Relaxed crystal structures

Ag4O(SeO4) (I-4), relaxed in r2SCAN:
{"group": "I-4", "cell": {"a": 8.182, "c": 4.765}, "sites": [["Ag", "8g", 0.0556, 0.1821, 0.2964], ["Se", "2d", 0, 0.5, 0.75], ["O", "2a", 0, 0, 0], ["O", "8g", 0.1273, 0.3886, 0.5567]]}

Pb2OSe (Pnma), relaxed in r2SCAN:
{"group": "Pnma", "cell": {"a": 8.488, "b": 4.089, "c": 11.517}, "sites": [["Pb", "4c", 0.9629, 0.25, 0.2781], ["Pb", "4c", 0.1749, 0.75, 0.0307], ["Se", "4c", 0.2027, 0.75, 0.3274], ["O", "4c", 0.0366, 0.25, 0.0906]]}

Sn2OSe (Pnma), relaxed in r2SCAN:
{"group": "Pnma", "cell": {"a": 9.37, "b": 3.863, "c": 10.304}, "sites": [["Sn", "4c", 0.9401, 0.25, 0.3012], ["Sn", "4c", 0.1469, 0.75, 0.0573], ["Se", "4c", 0.1301, 0.75, 0.355], ["O", "4c", 0.0186, 0.25, 0.0966]]}

Ag2SeO4 (Fd-3m), relaxed in PBEsol:
{"group": "Fd-3m", "origin": 2, "cell": {"a": 9.071}, "sites": [["Ag", "16d", 0.5, 0.5, 0.5], ["Se", "8a", 0.125, 0.125, 0.125], ["O", "32e", 0.2318, 0.2318, 0.2318]]}

Pb3O2Se (C2/m), relaxed in r2SCAN:
{"group": "C2/m", "cell": {"a": 18.65, "b": 4.01, "c": 8.956, "beta": 81.5}, "sites": [["Pb", "4i", -0.0135, 0.5, 0.7522], ["Pb", "4i", 0.1552, 0, 0.8254], ["Pb", "4i", 0.1657, 0.5, 0.4791], ["Se", "2a", 0, 0, 0], ["Se", "2c", 0, 0, 0.5], ["O", "4i", 0.2038, 0, 0.5817], ["O", "4i", 0.1101, 0.5, 0.7366]]}

Pb3O2Se (Cm), relaxed in r2SCAN:
{"group": "Cm", "cell": {"a": 18.663, "b": 4.012, "c": 8.965, "beta": 81.34}, "sites": [["Pb", "2a", 0.994, 0.5, 0.756], ["Pb", "2a", 0.021, 0.5, 0.2519], ["Pb", "2a", 0.1627, 0, 0.8306], ["Pb", "2a", 0.8527, 0, 0.1809], ["Pb", "2a", 0.1732, 0.5, 0.4846], ["Pb", "2a", 0.8416, 0.5, 0.5273], ["Se", "2a", 0.0085, 0, 0.0091], ["Se", "2a", 1.0088, 0, 0.5094], ["O", "2a", 0.2114, 0, 0.5868], ["O", "2a", 0.8041, 0, 0.4244], ["O", "2a", 0.1177, 0.5, 0.7422], ["O", "2a", 0.8975, 0.5, 0.27]]}

Sc2O2Se (P-3m1), relaxed in PBEsol:
{"group": "P-3m1", "cell": {"a": 3.551, "c": 6.413}, "sites": [["Sc", "2d", "1/3", "2/3", 0.2957], ["O", "2d", "1/3", "2/3", 0.6265], ["Se", "1a", 0, 0, 0]]}
